Relaxed surfaces of Tb3Pd3Ga8 (Imm2)

Miller indices refer to the conventional cell with roughly a = 4.2 Å, b = 12.4 Å, c = 9.8 Å. A slab's termination, or an adsorbate's site, needn't be the most stable one. Unless it was free, the lattice is the bulk crystal's, which may come from another functional.

A (011) slab (16 Ga, 6 Pd and 6 Tb atoms), relaxed in r2SCAN with the first 11 atoms held:
28
Lattice="4.3332 0 0 2.1666 7.8356 0 0 0 29.3421" pbc="T T F"
Ga 4.333 5.441 11.968
Pd 4.333 2.738 12.495
Ga 4.333 0.105 13.026
Ga 2.167 1.85 13.704
Tb 2.167 4.926 13.998
Ga 4.333 7.046 14.176
Ga 4.333 3.019 15.167
Pd 4.333 5.459 16.129
Ga 2.167 2.19 16.363
Tb 2.167 7.741 16.352
Ga 2.167 4.776 17.235
Ga 2.168 1.118 7.808
Pd 2.167 3.438 8.785
Tb 4.335 5.577 8.776
Ga 2.168 7.79 8.798
Ga 4.334 2.492 9.624
Pd 2.166 6.241 10.856
Tb 2.167 0.602 10.964
Ga 2.168 3.723 11.217
Tb 4.333 3.001 18.339
Pd 2.167 0.858 18.516
Ga 4.334 6.125 18.579
Ga 2.167 7.775 19.432
Pd 2.168 5.126 19.844
Ga 2.166 2.649 20.601
Ga 4.335 4.488 21.184
Tb 4.333 7.435 21.369
Ga 4.332 1.678 21.571
